Relaxed structures: Pm-3m Ti3InN(100) on F-43m GaSb(110)

3 cells of Ti3InN(100) on 2 of GaSb(110), with [010] along [1-10]; the film is strained by +3.4% and −2.5% in the plane and −0.3% along its normal. The learned potential PET-MAD placed the film on the substrate, for up to three pairs of terminations. DFT then relaxed up to 6 Å on each side of the interface, with the rest of the substrate held and the rest of the film rigid, and the same atoms of each slab alone.

The interface (22 Ga, 9 In, 9 N, 22 Sb and 27 Ti atoms), relaxed in r2SCAN+rVV10:
89
Lattice="4.3202 0 0 0 12.2194 0 0 0 48" pbc="T T F"
Sb 2.155 1.736 6.649
Sb 2.155 7.846 6.649
Ga 4.313 0.458 7.429
Ga 4.313 6.568 7.429
Ga 2.165 3.026 8.987
Ga 2.165 9.136 8.987
Sb 0.003 4.568 9.115
Sb 0.003 10.677 9.115
Sb 2.163 1.552 11.222
Sb 2.163 7.662 11.222
Ga 0.003 0.015 11.258
Ga 0.003 6.124 11.258
Ga 2.16 3.055 13.404
Sb 0 4.582 13.404
Ga 2.16 9.165 13.404
Sb 0 10.692 13.404
Ga 0 0 15.564
Sb 2.16 1.527 15.564
Ga 0 6.11 15.564
Sb 2.16 7.637 15.564
Ga 2.16 3.055 17.724
Sb 0 4.582 17.724
Ga 2.16 9.165 17.724
Sb 0 10.692 17.724
Ga 0 0 19.884
Sb 2.16 1.527 19.884
Ga 0 6.11 19.884
Sb 2.16 7.637 19.884
Ga 2.16 3.055 22.044
Sb 0 4.582 22.044
Ga 2.16 9.165 22.044
Sb 0 10.692 22.044
Sb 2.123 1.385 24.045
Ga 0.053 6.19 24.21
Ga 4.263 12.136 24.22
Sb 2.193 7.726 24.298
Ga 2.342 3.056 25.971
Sb 0.176 4.516 26.301
Ga 1.841 9.223 26.521
Sb 4.074 10.87 26.526
Sb 2.6 1.93 28.412
Sb 0.872 8.073 28.822
Ga 0.593 11.954 28.878
Ga 0.616 4.219 28.957
Ti 0.514 1.969 30.579
Ti 2.744 12.131 30.639
Ti 2.764 4.015 30.663
Ti 2.945 8.09 30.693
Ti 0.75 6.062 30.762
Ti 0.732 10.117 30.751
N 2.914 6.049 30.99
N 2.893 10.125 30.991
N 2.692 1.966 31.073
In 0.66 3.988 32.913
In 0.694 8.08 32.923
In 0.659 12.164 32.911
Ti 2.805 1.962 33.009
Ti 2.84 6.03 33.009
Ti 2.84 10.122 33.008
Ti 0.664 6.024 35.029
Ti 0.666 10.127 35.031
Ti 0.667 1.964 35.058
N 2.824 1.964 35.077
Ti 2.825 4.003 35.056
N 2.826 6.044 35.082
Ti 2.831 8.075 35.061
N 2.828 10.105 35.081
Ti 2.823 12.144 35.059
Ti 2.824 1.964 37.131
In 0.663 4.001 37.141
Ti 2.824 6.037 37.131
In 0.663 8.074 37.141
Ti 2.824 10.111 37.131
In 0.663 12.147 37.141
N 2.819 1.961 39.163
N 2.819 6.034 39.163
N 2.819 10.107 39.163
Ti 0.66 1.96 39.284
Ti 2.822 3.998 39.262
Ti 0.66 6.034 39.284
Ti 2.822 8.071 39.262
Ti 0.66 10.107 39.284
Ti 2.822 12.144 39.262
Ti 2.82 1.96 41.204
Ti 2.82 6.033 41.204
Ti 2.82 10.106 41.204
In 0.662 3.994 41.382
In 0.662 8.067 41.382
In 0.662 12.14 41.382

The strained slab of Pm-3m Ti3InN(100) alone (9 In, 9 N and 27 Ti atoms), relaxed in r2SCAN+rVV10:
45
Lattice="4.3202 0 0 0 12.2194 0 0 0 24" pbc="T T F"
N 2.819 1.962 6.71
N 2.819 6.035 6.71
N 2.819 10.108 6.71
Ti 0.659 1.962 6.97
Ti 2.819 3.998 6.976
Ti 0.659 6.035 6.97
Ti 2.819 8.071 6.976
Ti 0.659 10.108 6.97
Ti 2.819 12.145 6.976
Ti 2.819 1.962 8.921
In 0.659 3.998 8.928
Ti 2.819 6.035 8.921
In 0.659 8.072 8.928
Ti 2.819 10.108 8.921
In 0.659 12.145 8.928
Ti 0.659 1.962 10.996
N 2.819 1.962 10.982
Ti 2.819 3.998 10.987
Ti 0.659 6.035 10.996
N 2.819 6.035 10.982
Ti 2.819 8.072 10.987
Ti 0.659 10.108 10.996
N 2.819 10.108 10.982
Ti 2.819 12.145 10.987
Ti 2.82 1.962 13.054
In 0.658 3.998 13.064
Ti 2.82 6.035 13.054
In 0.658 8.071 13.064
Ti 2.82 10.108 13.054
In 0.658 12.144 13.064
N 2.814 1.959 15.086
N 2.814 6.032 15.086
N 2.814 10.105 15.086
Ti 0.655 1.958 15.207
Ti 2.817 3.996 15.185
Ti 0.655 6.031 15.207
Ti 2.817 8.069 15.185
Ti 0.655 10.104 15.207
Ti 2.817 12.142 15.185
Ti 2.816 1.957 17.127
Ti 2.816 6.03 17.127
Ti 2.816 10.104 17.127
In 0.657 3.992 17.305
In 0.657 8.065 17.305
In 0.657 12.138 17.305

The interface (22 Ga, 9 In, 9 N, 22 Sb and 27 Ti atoms), relaxed in r2SCAN+rVV10:
89
Lattice="4.3202 0 0 0 12.2194 0 0 0 48" pbc="T T F"
Sb 2.155 1.736 6.576
Sb 2.155 7.846 6.576
Ga 4.313 0.458 7.356
Ga 4.313 6.568 7.356
Ga 2.165 3.026 8.914
Ga 2.165 9.136 8.914
Sb 0.003 4.568 9.041
Sb 0.003 10.677 9.041
Sb 2.163 1.552 11.149
Sb 2.163 7.662 11.149
Ga 0.003 0.015 11.184
Ga 0.003 6.124 11.184
Ga 2.16 3.055 13.33
Sb 0 4.582 13.33
Ga 2.16 9.165 13.33
Sb 0 10.692 13.33
Ga 0 0 15.49
Sb 2.16 1.527 15.49
Ga 0 6.11 15.49
Sb 2.16 7.637 15.49
Ga 2.16 3.055 17.65
Sb 0 4.582 17.65
Ga 2.16 9.165 17.65
Sb 0 10.692 17.65
Ga 0 0 19.811
Sb 2.16 1.527 19.811
Ga 0 6.11 19.811
Sb 2.16 7.637 19.811
Ga 2.16 3.055 21.971
Sb 0 4.582 21.971
Ga 2.16 9.165 21.971
Sb 0 10.692 21.971
Sb 2.161 1.505 24.112
Ga 0 6.144 24.099
Sb 2.16 7.639 24.114
Ga 0.001 12.175 24.173
Ga 2.165 3.208 26.116
Sb 0.005 4.706 26.288
Ga 2.159 9.079 26.323
Sb 4.319 10.615 26.361
Sb 2.148 1.695 28.219
Ga 4.308 0.125 28.357
Sb 2.176 7.735 28.716
Ga 0.015 5.759 28.777
In 0.031 3.705 30.804
Ti 2.189 5.83 30.916
In 0.029 11.74 30.944
Ti 2.192 1.581 30.967
Ti 2.189 9.687 31.017
In 0.029 7.82 31.122
Ti 2.191 3.734 32.891
Ti 0.029 1.675 32.963
N 2.189 1.696 32.992
Ti 0.031 5.688 33.019
N 2.191 5.761 33.002
N 2.188 9.798 33.023
Ti 2.188 11.86 33.048
Ti 2.19 7.763 33.104
Ti 0.028 9.849 33.109
Ti 2.189 1.72 35.068
In 0.029 3.696 35.075
Ti 2.189 5.672 35.09
In 0.029 7.769 35.11
Ti 2.189 9.862 35.1
In 0.029 11.893 35.102
Ti 0.027 1.679 37.177
N 2.19 1.683 37.156
Ti 2.189 3.721 37.177
Ti 0.027 5.752 37.177
N 2.19 5.757 37.156
Ti 2.189 7.794 37.177
Ti 0.027 9.825 37.177
N 2.19 9.83 37.156
Ti 2.189 11.867 37.177
Ti 2.188 1.684 39.25
In 0.029 3.72 39.234
Ti 2.188 5.757 39.25
In 0.029 7.793 39.234
Ti 2.188 9.831 39.25
In 0.029 11.867 39.234
Ti 0.028 1.682 41.226
Ti 2.186 3.715 41.204
Ti 0.028 5.755 41.226
Ti 2.186 7.788 41.204
Ti 0.028 9.828 41.226
Ti 2.186 11.862 41.204
N 2.194 1.679 41.465
N 2.194 5.753 41.465
N 2.194 9.826 41.465

The strained slab of Pm-3m Ti3InN(100) alone (9 In, 9 N and 27 Ti atoms), relaxed in r2SCAN+rVV10:
45
Lattice="4.3202 0 0 0 12.2194 0 0 0 24" pbc="T T F"
In 0.03 3.716 6.705
In 0.03 7.789 6.705
In 0.03 11.863 6.705
Ti 2.19 1.68 6.84
Ti 2.19 5.753 6.84
Ti 2.19 9.826 6.84
Ti 0.03 1.68 8.897
N 2.191 1.679 8.852
Ti 2.19 3.716 8.87
Ti 0.03 5.753 8.897
N 2.191 5.753 8.852
Ti 2.19 7.789 8.87
Ti 0.03 9.826 8.897
N 2.191 9.826 8.852
Ti 2.19 11.862 8.87
Ti 2.19 1.68 10.928
In 0.03 3.716 10.942
Ti 2.19 5.753 10.928
In 0.03 7.79 10.942
Ti 2.19 9.826 10.928
In 0.03 11.863 10.942
Ti 0.029 1.678 13.018
N 2.192 1.683 12.996
Ti 2.191 3.72 13.018
Ti 0.029 5.752 13.018
N 2.192 5.756 12.996
Ti 2.191 7.793 13.018
Ti 0.029 9.825 13.018
N 2.192 9.829 12.996
Ti 2.191 11.866 13.018
Ti 2.19 1.683 15.091
In 0.031 3.72 15.074
Ti 2.19 5.757 15.091
In 0.031 7.793 15.074
Ti 2.19 9.83 15.091
In 0.031 11.866 15.074
Ti 2.188 3.715 17.044
Ti 2.188 7.788 17.044
Ti 2.188 11.861 17.044
Ti 0.03 1.681 17.067
Ti 0.03 5.754 17.067
Ti 0.03 9.828 17.067
N 2.195 1.679 17.306
N 2.195 5.752 17.306
N 2.195 9.825 17.306
